Relaxed structures: P63mc KSnAs(10-10) on F-43m AlP(100)

3 cells of KSnAs(10-10) on 10 of AlP(100), with [1-210] along [02-1]; the film is strained by −1.1% and −3.7% in the plane and +1.8% along its normal. The learned potential PET-MAD placed the film on the substrate, for up to three pairs of terminations. DFT then relaxed up to 6 Å on each side of the interface, with the rest of the substrate held and the rest of the film rigid, and the same atoms of each slab alone.

The interface (70 Al, 42 As, 42 K, 70 P and 42 Sn atoms), relaxed in r2SCAN+rVV10:
266
Lattice="-3.8633 11.59 0 -11.59 -3.8633 0 0 0 60.48" pbc="T T F"
P -5.793 -0.013 7.631
P -9.656 3.85 7.631
P -1.93 3.85 7.631
P -13.52 7.714 7.631
P -5.793 7.714 7.631
Al -12.085 0.002 9.327
Al -7.234 -0.001 9.323
Al -4.359 0.002 9.327
Al -11.097 3.862 9.323
Al -8.222 3.865 9.327
Al -3.37 3.862 9.323
Al -14.96 7.725 9.323
Al -12.085 7.729 9.327
Al -7.234 7.725 9.323
Al -4.359 7.729 9.327
P -11.588 -1.932 10.595
P -7.73 -1.929 10.598
P -11.594 1.934 10.598
P -7.725 1.931 10.595
P -3.867 1.934 10.598
P -11.588 5.794 10.595
P -7.73 5.797 10.598
P -3.861 5.794 10.595
P -7.725 9.658 10.595
P -3.867 9.661 10.598
Al -9.658 -1.901 11.978
Al -9.657 1.899 11.974
Al -1.93 1.899 11.974
Al -13.521 1.963 11.978
Al -5.795 1.963 11.978
Al -13.52 5.763 11.974
Al -9.658 5.826 11.978
Al -5.794 5.763 11.974
Al -9.657 9.626 11.974
Al -5.795 9.689 11.978
P -5.794 -0.003 13.315
P -9.658 3.861 13.315
P -1.931 3.861 13.315
P -13.521 7.724 13.315
P -5.794 7.724 13.315
P -9.659 0 13.354
P -1.932 0 13.354
P -13.522 3.864 13.354
P -5.795 3.864 13.354
P -9.659 7.727 13.354
Al -11.59 0 14.695
Al -7.727 0 14.695
Al -3.863 0 14.695
Al 0 0 14.695
Al -11.59 3.863 14.695
Al -7.727 3.863 14.695
Al -3.863 3.863 14.695
Al -11.59 7.727 14.695
Al -7.727 7.727 14.695
Al -3.863 7.727 14.695
P -11.59 -1.932 16.061
P -7.727 -1.932 16.061
P -11.59 1.932 16.061
P -7.727 1.932 16.061
P -3.863 1.932 16.061
P -11.59 5.795 16.061
P -7.727 5.795 16.061
P -3.863 5.795 16.061
P -7.727 9.658 16.061
P -3.863 9.658 16.061
Al -9.658 -1.932 17.427
Al -5.795 -1.932 17.427
Al -9.658 1.932 17.427
Al -5.795 1.932 17.427
Al -1.932 1.932 17.427
Al -13.522 5.795 17.427
Al -9.658 5.795 17.427
Al -5.795 5.795 17.427
Al -1.932 5.795 17.427
Al -5.795 9.658 17.427
P -9.658 0 18.793
P -5.795 0 18.793
P -1.932 0 18.793
P -13.522 3.863 18.793
P -9.658 3.863 18.793
P -5.795 3.863 18.793
P -1.932 3.863 18.793
P -13.522 7.727 18.793
P -9.658 7.727 18.793
P -5.795 7.727 18.793
Al -11.59 0 20.159
Al -7.727 0 20.159
Al -3.863 0 20.159
Al 0 0 20.159
Al -11.59 3.863 20.159
Al -7.727 3.863 20.159
Al -3.863 3.863 20.159
Al -11.59 7.727 20.159
Al -7.727 7.727 20.159
Al -3.863 7.727 20.159
P -11.579 -1.915 21.538
P -7.711 -1.938 21.527
P -11.604 1.922 21.538
P -7.746 1.927 21.536
P -3.855 1.939 21.508
P -7.747 5.788 21.525
P -3.871 5.775 21.527
P -7.733 9.655 21.533
P -3.833 9.662 21.495
P -11.551 5.79 21.568
Al -5.759 9.671 22.831
Al -9.634 -1.946 22.897
Al -9.68 1.948 22.912
Al -5.786 1.958 22.858
Al -1.937 2.005 22.89
Al -5.817 5.739 22.875
Al -1.947 5.717 22.902
Al -13.52 5.791 22.888
Al -9.661 9.581 22.913
Al -9.618 5.784 22.986
P -5.796 7.725 24.145
P -5.765 -0.008 24.2
P -1.863 0.041 24.164
P -13.54 3.812 24.215
P -9.705 -0.004 24.273
P -5.864 3.825 24.285
P -13.466 7.715 24.279
P -9.595 3.821 24.366
P -2.054 3.856 24.407
P -9.582 7.719 24.404
Al -3.794 -0.25 25.417
Al -7.707 0.43 25.382
Al -11.615 4.279 25.448
Al -3.914 7.232 25.387
Al -11.553 -3.36 25.478
Al -11.646 -0.555 25.529
Al -11.56 7.139 25.56
Al -7.553 7.848 25.711
Al -4.074 3.946 25.821
Al -7.681 3.737 25.855
P -7.067 9.78 26.904
P -7.688 1.749 27.211
P -11.894 5.62 27.203
P -4.146 5.872 27.187
P -11.56 -1.99 27.274
Sn -6.812 5.835 27.654
Sn -5.237 2.121 27.924
Sn -8.986 9.62 28.554
K -8.761 -1.096 28.801
K -9.965 3.081 29
K -2.24 3.345 29.237
K -4.928 10.777 29.179
As -5.692 4.152 29.601
As -4.214 0.319 29.667
K -10.793 6.884 29.697
As -7.208 7.881 29.654
K -4.186 6.868 30.416
As -12.543 4.102 30.607
As -10.981 0.34 30.655
As -13.679 8.021 30.656
Sn -5.783 -0.111 31.809
Sn -7.122 3.647 31.837
Sn -11.498 -1.962 31.886
Sn -12.712 1.833 31.919
Sn -14.039 5.78 31.929
Sn -8.344 7.464 32.035
K -8.91 0.901 33.047
K -10.271 4.717 33.029
As -5.238 2.18 33.096
As -6.445 5.962 33.118
K -11.507 8.705 33.051
As -7.8 9.897 33.065
As -10.33 -1.693 34.349
K -2.477 0.931 34.34
As -11.618 2.17 34.349
K -3.765 4.795 34.34
As -12.906 6.034 34.349
K -5.053 8.658 34.34
Sn -6.417 1.762 35.519
Sn -7.705 5.625 35.519
Sn -8.992 9.488 35.519
Sn -12.21 -0.172 35.57
Sn -13.497 3.692 35.57
Sn -14.785 7.555 35.57
As -4.538 0.24 36.74
As -5.826 4.104 36.74
As -7.114 7.967 36.74
K -8.272 -1.003 36.752
K -9.56 2.86 36.752
K -10.848 6.723 36.752
As -10.974 0.239 37.983
K -3.121 2.863 37.974
As -12.262 4.102 37.983
K -4.409 6.726 37.974
As -13.55 7.965 37.983
K -5.697 10.59 37.974
Sn -11.566 -2.103 39.204
Sn -5.773 -0.17 39.153
Sn -12.854 1.76 39.204
Sn -7.061 3.693 39.153
Sn -14.141 5.623 39.204
Sn -8.349 7.557 39.153
K -8.916 0.928 40.385
As -5.182 2.172 40.374
K -10.204 4.792 40.385
As -6.47 6.035 40.374
K -11.492 8.655 40.385
As -7.758 9.899 40.374
As -10.33 -1.693 41.617
K -2.477 0.931 41.608
As -11.618 2.17 41.617
K -3.765 4.795 41.608
As -12.906 6.034 41.617
K -5.053 8.658 41.608
Sn -12.21 -0.172 42.838
Sn -6.417 1.762 42.787
Sn -13.497 3.692 42.838
Sn -7.705 5.625 42.787
Sn -14.785 7.555 42.838
Sn -8.992 9.488 42.787
K -8.272 -1.003 44.019
As -4.538 0.24 44.008
K -9.56 2.86 44.019
As -5.826 4.104 44.008
K -10.848 6.723 44.019
As -7.114 7.967 44.008
K -3.121 2.863 45.242
K -4.409 6.726 45.242
K -5.697 10.59 45.242
As -10.974 0.239 45.251
As -12.262 4.102 45.251
As -13.55 7.965 45.251
Sn -5.773 -0.17 46.42
Sn -7.061 3.693 46.42
Sn -8.349 7.557 46.42
Sn -11.566 -2.103 46.471
Sn -12.854 1.76 46.471
Sn -14.141 5.623 46.471
As -5.182 2.172 47.641
As -6.47 6.035 47.641
As -7.758 9.899 47.641
K -8.916 0.928 47.653
K -10.204 4.792 47.653
K -11.492 8.655 47.653
As -10.369 -1.682 48.898
As -11.657 2.182 48.898
As -12.945 6.045 48.898
K -2.587 0.9 49.051
K -3.874 4.764 49.051
K -5.162 8.627 49.051
Sn -6.446 1.715 50.012
Sn -7.734 5.579 50.012
Sn -9.022 9.442 50.012
Sn -12.261 -0.163 50.146
Sn -13.548 3.7 50.146
Sn -14.836 7.564 50.146
As -4.81 0.115 51.339
As -6.098 3.978 51.339
As -7.386 7.841 51.339
K -8.062 -1.004 51.552
K -9.35 2.859 51.552
K -10.638 6.723 51.552
As -10.931 0.168 52.548
As -12.219 4.031 52.548
As -13.507 7.895 52.548
Sn -11.867 -2.291 52.878
Sn -13.155 1.572 52.878
K -3.735 2.612 52.874
Sn -14.442 5.435 52.878
K -5.023 6.476 52.874
K -6.311 10.339 52.874

The strained slab of P63mc KSnAs(10-10) alone (42 As, 42 K and 42 Sn atoms), relaxed in r2SCAN+rVV10:
126
Lattice="-3.8633 11.59 0 -11.59 -3.8633 0 0 0 38.4" pbc="T T F"
K -8.846 -1.323 7.339
Sn -6.691 1.543 7.272
K -10.142 2.539 7.328
Sn -7.977 5.402 7.274
K -11.415 6.407 7.349
Sn -9.263 9.271 7.267
As -4.474 0.136 7.667
As -5.76 3.997 7.668
As -7.051 7.86 7.668
K -2.919 2.798 8.651
K -4.213 6.66 8.658
K -5.503 10.521 8.664
As -11.256 0.022 8.833
As -12.547 3.884 8.832
As -13.835 7.747 8.832
Sn -5.794 -0.302 10.077
Sn -7.08 3.563 10.08
Sn -8.369 7.424 10.08
Sn -11.57 -2.229 10.187
Sn -12.857 1.633 10.187
Sn -14.145 5.497 10.187
K -9.002 0.775 11.133
K -10.291 4.636 11.131
K -11.579 8.501 11.133
As -5.162 2.057 11.295
As -6.45 5.921 11.296
As -7.739 9.783 11.295
K -2.448 0.82 12.548
K -3.736 4.683 12.548
K -5.023 8.547 12.548
As -10.301 -1.804 12.557
As -11.588 2.059 12.557
As -12.876 5.922 12.557
Sn -6.387 1.65 13.727
Sn -7.675 5.514 13.727
Sn -8.963 9.377 13.727
Sn -12.18 -0.283 13.778
Sn -13.468 3.58 13.778
Sn -14.756 7.444 13.778
As -4.509 0.129 14.947
As -5.796 3.992 14.947
As -7.084 7.856 14.947
K -8.243 -1.115 14.959
K -9.531 2.749 14.959
K -10.819 6.612 14.959
As -10.944 0.127 16.19
K -3.092 2.752 16.182
As -12.232 3.991 16.19
K -4.379 6.615 16.182
As -13.52 7.854 16.19
K -5.667 10.478 16.182
Sn -11.536 -2.215 17.411
Sn -5.744 -0.281 17.36
Sn -12.824 1.649 17.411
Sn -7.031 3.582 17.36
Sn -14.112 5.512 17.411
Sn -8.319 7.445 17.36
K -8.887 0.817 18.593
As -5.153 2.061 18.581
K -10.175 4.681 18.593
As -6.44 5.924 18.581
K -11.462 8.544 18.593
As -7.728 9.787 18.581
As -10.301 -1.804 19.824
K -2.448 0.82 19.815
As -11.588 2.059 19.824
K -3.736 4.683 19.815
As -12.876 5.922 19.824
K -5.023 8.547 19.815
Sn -12.18 -0.283 21.045
Sn -6.387 1.65 20.994
Sn -13.468 3.58 21.045
Sn -7.675 5.514 20.994
Sn -14.756 7.444 21.045
Sn -8.963 9.377 20.994
K -8.243 -1.115 22.226
As -4.509 0.129 22.215
K -9.531 2.749 22.226
As -5.796 3.992 22.215
K -10.819 6.612 22.226
As -7.084 7.856 22.215
K -3.092 2.752 23.449
K -4.379 6.615 23.449
K -5.667 10.478 23.449
As -10.944 0.127 23.458
As -12.232 3.991 23.458
As -13.52 7.854 23.458
Sn -5.744 -0.281 24.628
Sn -7.031 3.582 24.628
Sn -8.319 7.445 24.628
Sn -11.536 -2.215 24.679
Sn -12.824 1.649 24.679
Sn -14.112 5.512 24.679
As -5.153 2.061 25.849
As -6.44 5.924 25.849
As -7.728 9.787 25.849
K -8.887 0.817 25.86
K -10.175 4.681 25.86
K -11.462 8.544 25.86
As -10.34 -1.793 27.105
As -11.627 2.07 27.105
As -12.915 5.934 27.105
K -2.557 0.789 27.258
K -3.845 4.652 27.258
K -5.133 8.516 27.258
Sn -6.417 1.604 28.219
Sn -7.705 5.467 28.219
Sn -8.992 9.331 28.219
Sn -12.231 -0.274 28.353
Sn -13.519 3.589 28.353
Sn -14.807 7.452 28.353
As -4.781 0.003 29.546
As -6.069 3.867 29.546
As -7.356 7.73 29.546
K -8.033 -1.115 29.759
K -9.321 2.748 29.759
K -10.608 6.611 29.759
As -10.902 0.057 30.755
As -12.189 3.92 30.755
As -13.477 7.783 30.755
Sn -11.837 -2.403 31.085
Sn -13.125 1.461 31.085
K -3.706 2.501 31.082
Sn -14.413 5.324 31.085
K -4.993 6.364 31.082
K -6.281 10.228 31.082
